Relaxed surfaces of ThNCl (P4/nmm)

Miller indices refer to the conventional cell with roughly a = 4.1 Å, c = 7.0 Å. A slab's termination, or an adsorbate's site, needn't be the most stable one. Unless it was free, the lattice is the bulk crystal's, which may come from another functional.

A (001) slab (4 Cl, 4 N and 4 Th atoms), relaxed in r2SCAN:
12
Lattice="4.0886 0 0 0 4.0886 0 0 0 27.9211" pbc="T T F"
Cl 3.066 3.066 7.757
Th 1.022 1.022 9.31
N 3.066 1.022 10.461
N 1.022 3.066 10.461
Th 3.066 3.066 11.612
Cl 1.022 1.022 13.102
Cl 3.066 3.066 14.819
Th 1.022 1.022 16.309
N 3.066 1.022 17.46
N 1.022 3.066 17.46
Th 3.066 3.066 18.611
Cl 1.022 1.022 20.164

A (100) slab (8 Cl, 8 N and 8 Th atoms), relaxed in r2SCAN:
24
Lattice="4.0886 0 0 0 7.0108 0 0 0 29.9302" pbc="T T F"
Cl 1.022 2.5 7.811
N 3.066 6.473 7.889
Th 1.022 5.516 8.054
Th 3.066 0.956 9.71
N 1.022 6.827 9.849
Cl 3.066 4.162 9.988
Cl 1.022 2.533 11.933
N 3.066 6.929 11.874
Th 1.022 5.772 11.974
Th 3.066 1.128 13.886
N 1.022 6.976 13.949
Cl 3.066 4.343 13.954
N 3.066 0.035 15.982
Cl 1.022 2.668 15.976
Th 1.022 5.883 16.044
Th 3.066 1.239 17.956
Cl 3.066 4.478 17.997
N 1.022 0.082 18.056
Cl 1.022 2.848 19.942
N 3.066 0.184 20.081
Th 1.022 6.055 20.22
Th 3.066 1.495 21.877
N 1.022 0.538 22.041
Cl 3.066 4.511 22.119

A (201) slab (12 Cl, 12 N and 12 Th atoms), relaxed in r2SCAN:
36
Lattice="4.0886 0 0 0 14.6056 0 0 0 27.8771" pbc="T T F"
Cl 3.066 1.52 7.803
Th 3.066 4.352 8.869
N 1.022 5.327 8.969
N 3.066 13.06 9.102
Th 1.022 14.082 9.352
Cl 3.066 8.358 9.823
Cl 1.022 2.517 10.371
Th 3.066 11.397 10.719
N 3.066 5.146 10.947
N 1.022 12.497 10.983
Th 1.022 6.299 11.1
Cl 3.066 0.412 11.76
Cl 1.022 9.476 12.291
Th 3.066 3.554 12.722
N 1.022 4.707 12.926
N 3.066 12.006 12.959
Th 1.022 13.136 13.281
Cl 3.066 7.237 13.67
Cl 1.022 1.645 14.207
Th 3.066 10.352 14.596
N 1.022 11.482 14.918
N 3.066 4.176 14.951
Th 1.022 5.329 15.155
Cl 3.066 14.012 15.586
Cl 1.022 8.471 16.117
Th 3.066 2.584 16.777
N 1.022 3.737 16.93
N 3.066 10.991 16.894
Th 1.022 12.092 17.158
Cl 3.066 6.365 17.506
Cl 1.022 0.525 18.054
Th 3.066 9.406 18.525
N 1.022 10.428 18.775
N 3.066 3.556 18.908
Th 1.022 4.531 19.008
Cl 1.022 7.363 20.074

A (212) slab (14 Cl, 14 N and 14 Th atoms), relaxed in r2SCAN:
42
Lattice="8.1159 0 0 -2.0598 8.9074 0 0 0 26.9534" pbc="T T F"
Cl -1.167 7.766 7.733
Th 6.672 0.769 8.345
N 3.632 7.771 8.334
N 4.774 1.345 9.081
Cl 6.815 3.922 9.18
Th 1.507 8.338 9.317
Cl 1.222 1.688 9.486
Th 4.467 6.139 9.691
N 3.481 4.206 9.922
N 2.439 6.677 10.653
Th 1.451 4.525 10.918
Cl -0.829 6.778 11.019
Cl 6.883 0.054 11.108
Th 4.466 2.515 11.057
N 3.503 0.347 11.441
N 2.454 2.918 12.264
Th 1.48 0.821 12.53
Cl 7.236 3.077 12.572
Cl 4.748 5.347 12.672
Th 2.403 7.602 12.813
N 1.419 5.486 13.079
N 0.394 8.071 13.875
Th -0.59 5.955 14.141
Cl 5.181 8.21 14.281
Cl 4.754 1.573 14.381
Th 2.393 3.828 14.423
N 1.419 1.731 14.69
N 0.37 4.302 15.512
Cl 5.107 4.595 15.845
Th 7.523 2.134 15.896
Cl 2.642 6.778 15.934
Th 2.422 0.124 16.035
N -0.625 6.88 16.3
N 0.392 0.443 17.032
Th 5.462 7.417 17.262
Cl 2.651 2.961 17.468
Th 0.307 5.218 17.636
Cl 5.174 0.728 17.773
N 7.215 3.304 17.873
Th 5.318 3.881 18.609
N 6.298 5.786 18.619
Cl 2.98 5.791 19.22

A (101) slab (8 Cl, 8 N and 8 Th atoms), relaxed in r2SCAN:
24
Lattice="4.0886 0 0 0 8.1159 0 0 0 28.8484" pbc="T T F"
Cl 3.066 0.786 7.88
N 3.066 5.548 8.327
Th 1.022 6.48 8.831
Th 3.066 3.507 9.433
N 1.022 4.489 9.986
Cl 1.022 1.178 10.534
Cl 3.066 6.776 11.332
N 3.066 3.494 11.776
Th 1.022 4.474 12.367
Th 3.066 1.454 12.953
N 1.022 2.466 13.549
Cl 1.022 7.25 13.972
Cl 3.066 4.739 14.877
N 3.066 1.407 15.3
Th 1.022 2.42 15.895
Th 3.066 7.516 16.481
N 1.022 0.38 17.072
Cl 1.022 5.213 17.516
Cl 3.066 2.696 18.314
N 3.066 7.501 18.863
Th 1.022 0.366 19.415
Th 3.066 5.509 20.017
N 1.022 6.441 20.521
Cl 1.022 3.087 20.968

A (313) slab (20 Cl, 20 N and 20 Th atoms), relaxed in r2SCAN:
60
Lattice="8.1159 0 0 -2.0598 12.7642 0 0 0 26.9477" pbc="T T F"
Cl 1.062 10.878 7.495
N 5.682 9.936 7.902
Th -1.634 11.917 7.998
Cl 3.308 3.923 8.503
Cl 0.609 6.167 8.476
N 4.631 12.32 8.933
Th 3.573 10.326 9.008
N 5.561 6.201 9.067
Th 6.551 8.159 9.099
Cl 1.054 1.57 9.51
Th 6.487 4.405 10.044
Th 3.514 6.401 10.08
N 4.556 8.572 10.139
N 5.683 2.344 10.241
Cl 1.253 8.724 10.44
Cl -1.089 10.985 10.632
Th 6.547 0.465 11.101
Th 3.59 2.592 11.122
N 3.463 11.028 11.191
N 4.589 4.719 11.27
Cl 1.174 4.656 11.559
Cl 6.863 6.964 11.919
N 4.472 0.713 12.269
N 3.481 7.11 12.361
Th 4.452 9.235 12.393
Th 1.474 11.353 12.433
Cl 1.195 0.844 12.797
Cl 6.796 3.044 13.216
N 3.49 3.199 13.448
Th 4.49 5.325 13.497
Th 1.443 7.419 13.45
N 2.443 9.545 13.499
Cl -0.863 9.7 13.732
Cl 4.738 11.901 14.151
Th 4.46 1.391 14.515
Th 1.481 3.51 14.555
N 2.452 5.634 14.587
N 1.461 12.031 14.679
Cl -0.93 5.781 15.029
Cl 4.759 8.088 15.388
N 1.344 8.025 15.677
N 2.47 1.717 15.756
Th 2.343 10.152 15.826
Th -0.614 12.279 15.847
Cl 7.022 1.759 16.316
Cl 4.68 4.021 16.508
N 0.25 10.4 16.707
N 1.378 4.172 16.808
Th 2.419 6.343 16.868
Th -0.553 8.34 16.904
Cl 4.879 11.174 17.438
Th -0.618 4.586 17.849
Th 2.36 2.419 17.94
N 0.373 6.543 17.881
N 1.302 0.425 18.015
Cl 2.625 8.821 18.444
Cl 5.324 6.577 18.472
Th 7.567 0.828 18.949
N 0.252 2.808 19.046
Cl 4.871 1.866 19.452

A (111) slab (10 Cl, 10 N and 10 Th atoms), relaxed in r2SCAN:
30
Lattice="5.7822 0 0 2.8911 7.5835 0 0 0 28.1042" pbc="T T F"
Cl 2.891 2.033 7.989
Th 5.782 0.63 8.268
N 4.233 6.696 8.83
N 7.331 6.696 8.83
Cl 5.782 3.546 9.068
Th 2.891 4.957 9.591
Th 5.782 7.027 10.472
Cl 5.782 0.876 11.129
N 4.327 5.403 11.387
N 7.237 5.403 11.387
Cl 2.891 2.412 11.595
Th 5.782 3.8 12.261
Th 2.891 5.897 13.169
Cl 5.782 7.291 13.712
N 4.333 4.277 14.052
N 7.232 4.277 14.052
Cl 5.782 1.263 14.392
Th 2.891 2.657 14.935
Th 5.782 4.754 15.843
Cl 2.891 6.142 16.509
N 1.455 3.151 16.717
N 4.327 3.151 16.717
Cl 2.891 0.095 16.975
Th 5.782 1.527 17.632
Th 2.891 3.597 18.513
Cl 5.782 5.008 19.036
N 1.549 1.858 19.274
N 4.233 1.858 19.274
Th 2.891 0.341 19.836
Cl 2.891 6.521 20.116
